Relaxed structures from a DFT study of Er on C's site in SiC (P63mc); 4H polytype, quasi-cubic (k) C site, Er relaxed off the site, like an interstitial beside a vacancy

They can include metastable forms, forms that only their symmetry keeps from distorting, and reference structures, such as a clean host or a free molecule. Many lattices were held, and may come from another functional.

A supercell with the defect (35 C, 1 Er and 36 Si atoms, charge +3), relaxed in r2SCAN:
72
Lattice="9.228 0 0 4.614 7.9917 0 0 0 10.0714" pbc="T T T"
Si 4.626 2.67 0.027
Si 10.753 2.663 0.006
Si 7.683 7.979 0.007
Er 13.335 7.699 1.059
C 3.115 0.036 1.891
C 7.742 2.591 1.877
C 1.59 2.679 1.89
C 4.659 2.689 1.903
C 9.226 5.326 1.868
C 6.114 5.408 1.877
C 12.305 5.356 1.886
C 10.793 7.979 1.885
Si 3.13 1.806 2.53
Si 6.171 1.768 2.538
Si 7.703 4.447 2.503
Si 10.763 4.448 2.505
Si 4.617 4.459 2.539
Si 9.235 7.096 2.504
Si 9.349 1.847 2.647
Si 6.272 7.172 2.647
Si 12.036 6.948 2.886
C 3.086 1.782 4.418
C 6.156 1.763 4.424
C 4.605 4.449 4.424
C 7.685 4.438 4.378
C 10.755 4.433 4.394
C 9.217 7.097 4.393
C 9.238 1.781 4.489
C 6.159 7.111 4.489
C 12.245 7.07 4.656
Si 3.102 0.014 5.039
Si 1.563 2.679 5.04
Si 4.62 2.667 5.043
Si 7.676 2.681 5.023
Si 6.159 5.307 5.023
Si 9.22 5.323 5.02
Si 6.081 0.008 5.09
Si 3.048 5.262 5.091
Si 13.835 7.988 5.051
C 4.618 2.666 6.937
C 7.683 2.698 6.894
C 10.78 2.699 6.912
C 6.178 5.305 6.895
C 9.221 5.323 6.907
C 12.271 5.281 6.94
C 7.728 7.986 6.911
C 10.71 7.986 6.939
C 0.004 0.003 7.006
Si 1.688 0.974 7.471
Si 7.546 0.969 7.458
Si 9.228 3.56 7.547
Si 4.612 6.051 7.459
Si 7.697 6.212 7.547
Si 10.744 6.203 7.549
Si 4.605 0.906 7.584
Si 3.088 3.536 7.585
Si 6.151 3.551 7.562
Si 0.037 0.021 8.875
C 7.65 0.901 9.332
C 4.604 6.174 9.333
C 1.554 0.896 9.4
C 9.232 3.546 9.436
C 7.687 6.221 9.436
C 10.745 6.203 9.431
C 4.595 0.898 9.471
C 3.076 3.53 9.471
C 6.159 3.556 9.46
Si 7.706 2.67 10.047
Si 6.165 5.338 10.047
Si 12.258 5.296 10.036
Si 10.715 7.967 10.036
Si 9.213 5.319 10.061

A supercell with the defect (127 C, 1 Er and 128 Si atoms, charge +3), relaxed in r2SCAN:
256
Lattice="12.304 0 0 6.152 10.6556 0 0 0 20.1428" pbc="T T T"
Si 4.624 2.669 0.003
Si 7.696 2.668 0.007
Si 6.159 5.33 0.007
Si 9.235 5.332 0.002
Si 15.372 5.32 0.002
Si 12.293 10.652 0.002
Er 17.944 10.356 1.049
C 3.12 0.037 1.887
C 6.16 0.009 1.886
C 10.826 2.562 1.873
C 1.593 2.686 1.886
C 4.651 2.685 1.888
C 7.721 2.662 1.892
C 3.087 5.33 1.886
C 9.233 5.332 1.886
C 12.308 5.314 1.884
C 6.166 5.354 1.892
C 10.756 8.003 1.884
C 13.827 7.983 1.883
C 16.898 8.005 1.877
C 7.63 8.096 1.873
C 15.385 10.631 1.878
Si 3.132 1.809 2.536
Si 6.175 1.784 2.531
Si 9.243 1.755 2.545
Si 7.699 4.445 2.529
Si 10.785 4.424 2.524
Si 4.632 4.455 2.531
Si 13.86 4.459 2.533
Si 6.141 7.126 2.545
Si 9.223 7.13 2.524
Si 12.289 7.096 2.526
Si 15.357 7.09 2.522
Si 10.79 9.774 2.534
Si 13.819 9.755 2.522
Si 12.441 1.833 2.651
Si 7.807 9.857 2.656
Si 16.64 9.605 2.882
C 3.089 1.784 4.424
C 6.159 1.779 4.418
C 9.236 1.759 4.432
C 4.62 4.446 4.418
C 7.691 4.441 4.416
C 10.767 4.427 4.408
C 13.845 4.435 4.42
C 6.141 7.119 4.432
C 9.217 7.112 4.408
C 12.296 7.1 4.413
C 15.375 7.096 4.418
C 10.763 9.774 4.42
C 13.833 9.768 4.418
C 12.32 1.778 4.483
C 7.7 9.78 4.486
C 16.86 9.734 4.644
Si 9.225 5.326 5.04
Si 12.303 5.323 5.046
Si 10.761 7.994 5.046
Si 3.096 0.019 5.085
Si 6.146 0.006 5.054
Si 9.172 0.009 5.138
Si 1.564 2.672 5.084
Si 4.627 2.672 5.054
Si 7.69 2.666 5.053
Si 10.759 2.664 5.07
Si 3.078 5.319 5.054
Si 6.154 5.327 5.053
Si 4.593 7.938 5.139
Si 7.686 7.985 5.071
Si 13.833 7.987 5.05
Si 18.449 10.652 5.107
C 6.148 0.003 6.934
C 4.617 2.666 6.934
C 7.69 2.664 6.933
C 10.763 2.662 6.942
C 3.076 5.323 6.934
C 6.152 5.327 6.933
C 9.228 5.328 6.922
C 12.302 5.324 6.925
C 7.686 7.99 6.942
C 10.762 7.992 6.925
C 13.839 7.99 6.93
C 3.079 0.006 6.951
C 9.204 0.008 6.988
C 1.544 2.664 6.95
C 4.608 7.966 6.989
C 18.453 10.654 6.969
Si 1.538 0.888 7.585
Si 4.615 0.892 7.574
Si 7.672 0.896 7.591
Si 10.757 0.89 7.589
Si 3.08 3.55 7.574
Si 6.153 3.552 7.566
Si 9.224 3.553 7.567
Si 12.303 3.552 7.569
Si 4.612 6.196 7.591
Si 7.689 6.211 7.567
Si 10.763 6.214 7.558
Si 13.839 6.211 7.562
Si 6.149 8.871 7.589
Si 9.227 8.878 7.569
Si 12.299 8.879 7.562
Si 15.368 8.872 7.588
C 10.762 6.213 9.446
C 13.839 6.211 9.45
C 12.299 8.878 9.45
C 1.535 0.886 9.467
C 4.61 0.888 9.46
C 7.68 0.89 9.47
C 10.761 0.886 9.47
C 3.074 3.548 9.459
C 6.15 3.55 9.454
C 9.224 3.55 9.455
C 12.301 3.549 9.455
C 4.611 6.205 9.471
C 7.687 6.212 9.455
C 6.148 8.875 9.47
C 9.224 8.877 9.455
C 15.373 8.875 9.468
Si 4.614 2.664 10.077
Si 7.686 2.666 10.079
Si 10.763 2.665 10.077
Si 13.84 2.664 10.077
Si 3.072 5.323 10.078
Si 6.152 5.322 10.079
Si 9.226 5.326 10.07
Si 12.301 5.327 10.068
Si 4.609 7.986 10.081
Si 7.69 7.988 10.077
Si 10.765 7.989 10.068
Si 13.834 7.987 10.073
Si 9.227 10.654 10.077
Si 12.298 10.654 10.078
Si 15.373 10.654 10.081
Si 18.454 10.654 10.081
C -0.001 0 11.968
C 6.149 -0.001 11.96
C 4.615 2.665 11.962
C 7.688 2.666 11.963
C 10.765 2.665 11.965
C 13.841 2.665 11.965
C 3.074 5.325 11.96
C 6.153 5.325 11.963
C 9.226 5.327 11.955
C 12.302 5.329 11.953
C 7.691 7.991 11.965
C 10.766 7.99 11.953
C 13.837 7.989 11.956
C 16.915 7.99 11.968
C 9.228 10.654 11.965
C 15.378 10.654 11.968
Si 3.08 1.779 12.579
Si 6.152 1.776 12.584
Si 9.224 1.779 12.579
Si 12.304 1.777 12.579
Si 4.614 4.44 12.584
Si 7.691 4.441 12.585
Si 10.766 4.446 12.575
Si 13.84 4.445 12.577
Si 6.153 7.099 12.579
Si 9.233 7.101 12.575
Si 12.302 7.103 12.578
Si 15.373 7.101 12.575
Si 7.691 9.767 12.579
Si 10.769 9.763 12.577
Si 13.835 9.763 12.575
Si 16.918 9.768 12.58
C 3.082 1.78 14.475
C 6.155 1.777 14.482
C 9.227 1.78 14.474
C 12.307 1.78 14.49
C 4.616 4.443 14.482
C 7.693 4.442 14.482
C 10.768 4.451 14.468
C 13.841 4.45 14.47
C 6.154 7.102 14.474
C 9.238 7.101 14.468
C 12.303 7.104 14.474
C 15.371 7.101 14.467
C 7.694 9.769 14.49
C 10.774 9.763 14.47
C 13.835 9.762 14.467
C 16.922 9.77 14.491
Si 0.005 0.004 15.057
Si 3.098 0 15.064
Si 6.153 0 15.088
Si 1.549 2.683 15.064
Si 4.62 2.668 15.095
Si 7.688 2.668 15.094
Si 10.759 2.684 15.062
Si 3.076 5.329 15.088
Si 6.154 5.325 15.094
Si 9.23 5.329 15.091
Si 12.303 5.333 15.089
Si 7.704 7.976 15.062
Si 10.77 7.989 15.089
Si 13.835 7.988 15.085
Si 16.906 7.975 15.058
Si 15.36 10.654 15.058
C 16.886 7.964 16.944
C 15.34 10.642 16.944
C 4.62 2.667 16.992
C 7.692 2.667 16.991
C 10.759 2.703 16.951
C 13.856 2.706 16.955
C 6.155 5.328 16.991
C 9.233 5.331 16.988
C 12.303 5.331 16.985
C 15.377 5.331 16.984
C 7.72 7.966 16.951
C 10.768 7.99 16.985
C 13.832 7.986 16.979
C 9.271 10.647 16.955
C 12.305 10.651 16.985
C 0.009 0.006 17.052
Si 1.696 0.979 17.515
Si 10.621 0.968 17.499
Si 6.149 8.713 17.499
Si 4.64 0.895 17.617
Si 7.666 0.893 17.607
Si 3.095 3.571 17.617
Si 6.156 3.554 17.623
Si 9.216 3.569 17.615
Si 12.306 3.566 17.604
Si 4.607 6.191 17.607
Si 7.699 6.197 17.615
Si 10.768 6.217 17.618
Si 13.838 6.214 17.615
Si 9.241 8.874 17.604
Si 12.301 8.877 17.615
Si 15.358 8.867 17.586
Si 0.037 0.021 18.93
C 10.72 0.896 19.382
C 6.136 8.835 19.381
C 1.557 0.899 19.455
C 4.609 0.891 19.515
C 7.675 0.891 19.51
C 3.077 3.546 19.515
C 9.236 3.549 19.519
C 12.308 3.546 19.502
C 6.16 3.556 19.522
C 4.61 6.2 19.51
C 7.692 6.224 19.519
C 10.766 6.215 19.515
C 13.838 6.207 19.513
C 9.225 8.886 19.502
C 12.294 8.88 19.513
C 15.353 8.863 19.484
Si 10.781 2.667 20.112
Si 13.841 2.677 20.137
Si 12.302 5.328 20.139
Si 7.7 8.003 20.111
Si 10.765 7.99 20.139
Si 13.816 7.976 20.137
Si 16.864 7.956 20.095
Si 9.239 10.648 20.137
Si 15.323 10.626 20.095

A supercell with the defect (35 C, 1 Er and 36 Si atoms, charge +3), relaxed in HSE06 with r2SCAN's correction to the forces for the k-mesh:
72
Lattice="9.2062 0 0 4.6031 7.9728 0 0 0 10.0483" pbc="T T T"
Si 4.61 2.661 0.029
Si 10.722 2.652 0.007
Si 7.658 7.957 0.008
Er 13.298 7.678 1.053
C 3.108 0.036 1.888
C 7.729 2.577 1.873
C 1.586 2.671 1.887
C 4.65 2.684 1.899
C 9.203 5.312 1.863
C 12.276 5.348 1.881
C 6.096 5.402 1.872
C 10.772 7.956 1.88
Si 3.127 1.805 2.525
Si 6.16 1.763 2.533
Si 7.685 4.437 2.495
Si 10.74 4.44 2.497
Si 4.607 4.453 2.533
Si 9.216 7.082 2.496
Si 9.335 1.836 2.646
Si 6.255 7.167 2.643
Si 12.017 6.938 2.887
C 3.084 1.783 4.408
C 6.146 1.763 4.414
C 4.598 4.445 4.414
C 7.671 4.432 4.366
C 10.733 4.428 4.381
C 9.2 7.085 4.381
C 9.222 1.78 4.482
C 6.149 7.101 4.481
C 12.219 7.057 4.654
Si 3.096 0.017 5.028
Si 1.562 2.676 5.029
Si 4.611 2.664 5.032
Si 7.659 2.678 5.01
Si 6.147 5.298 5.01
Si 9.199 5.313 5.006
Si 13.803 7.971 5.044
Si 6.065 0.01 5.08
Si 3.04 5.25 5.08
C 4.606 2.659 6.922
C 7.664 2.692 6.878
C 10.753 2.692 6.897
C 6.164 5.291 6.879
C 9.197 5.309 6.89
C 12.238 5.266 6.925
C 7.709 7.966 6.896
C 10.68 7.965 6.925
C 0.003 0.001 6.991
Si 7.522 0.964 7.437
Si 4.596 6.031 7.438
Si 1.679 0.968 7.454
Si 6.133 3.539 7.546
Si 9.203 3.548 7.53
Si 7.675 6.194 7.53
Si 10.714 6.184 7.532
Si 4.59 0.901 7.57
Si 3.077 3.523 7.57
Si 0.027 0.016 8.852
C 7.623 0.89 9.309
C 4.583 6.154 9.31
C 1.536 0.884 9.382
C 6.137 3.541 9.44
C 9.202 3.531 9.414
C 7.66 6.2 9.414
C 10.71 6.182 9.409
C 4.574 0.89 9.451
C 3.061 3.514 9.451
Si 7.683 2.657 10.024
Si 6.143 5.324 10.024
Si 9.185 5.303 10.037
Si 12.223 5.281 10.014
Si 10.685 7.944 10.013

A supercell with the defect (35 C, 1 Er and 36 Si atoms, charge +3), relaxed in PBEsol with r2SCAN's correction to the forces for the k-mesh:
72
Lattice="9.2371 0 0 4.6185 7.9995 0 0 0 10.0796" pbc="T T T"
Si 4.626 2.671 0.029
Si 10.758 2.663 0.007
Si 7.686 7.985 0.007
Er 13.326 7.693 1.081
C 3.112 0.034 1.891
C 7.743 2.601 1.881
C 1.586 2.677 1.891
C 4.659 2.689 1.906
C 9.233 5.33 1.867
C 6.125 5.404 1.881
C 12.322 5.365 1.883
C 10.808 7.987 1.883
Si 3.13 1.807 2.532
Si 6.178 1.775 2.541
Si 4.626 4.463 2.541
Si 7.708 4.45 2.502
Si 10.773 4.452 2.504
Si 9.242 7.104 2.504
Si 9.348 1.847 2.642
Si 6.274 7.172 2.642
Si 11.989 6.922 2.903
C 3.094 1.789 4.42
C 6.167 1.771 4.428
C 7.7 4.448 4.38
C 10.772 4.445 4.393
C 4.615 4.459 4.428
C 9.233 7.11 4.393
C 9.251 1.788 4.493
C 6.172 7.122 4.493
C 12.267 7.085 4.666
Si 3.107 0.017 5.04
Si 1.566 2.685 5.04
Si 4.626 2.673 5.047
Si 7.687 2.688 5.026
Si 6.17 5.316 5.026
Si 9.232 5.332 5.022
Si 6.087 0.015 5.097
Si 9.237 0.002 5.055
Si 3.055 5.267 5.097
C 4.622 2.668 6.942
C 7.691 2.703 6.901
C 10.79 2.706 6.915
C 6.188 5.308 6.901
C 9.23 5.328 6.911
C 12.282 5.286 6.949
C 7.739 7.991 6.915
C 10.72 7.993 6.949
C 0.006 0.003 7.012
Si 1.688 0.973 7.472
Si 7.556 0.967 7.463
Si 4.616 6.058 7.463
Si 4.607 0.905 7.593
Si 3.089 3.535 7.593
Si 6.154 3.551 7.571
Si 9.235 3.561 7.554
Si 7.703 6.215 7.554
Si 10.752 6.206 7.555
Si 0.038 0.022 8.893
C 7.657 0.894 9.347
C 4.603 6.182 9.347
C 1.553 0.895 9.408
C 9.233 3.544 9.443
C 7.687 6.222 9.443
C 10.748 6.204 9.439
C 4.593 0.896 9.481
C 3.073 3.527 9.481
C 6.157 3.553 9.469
Si 12.267 5.301 10.04
Si 10.725 7.973 10.04
Si 7.709 2.669 10.059
Si 6.166 5.341 10.059
Si 9.217 5.321 10.068
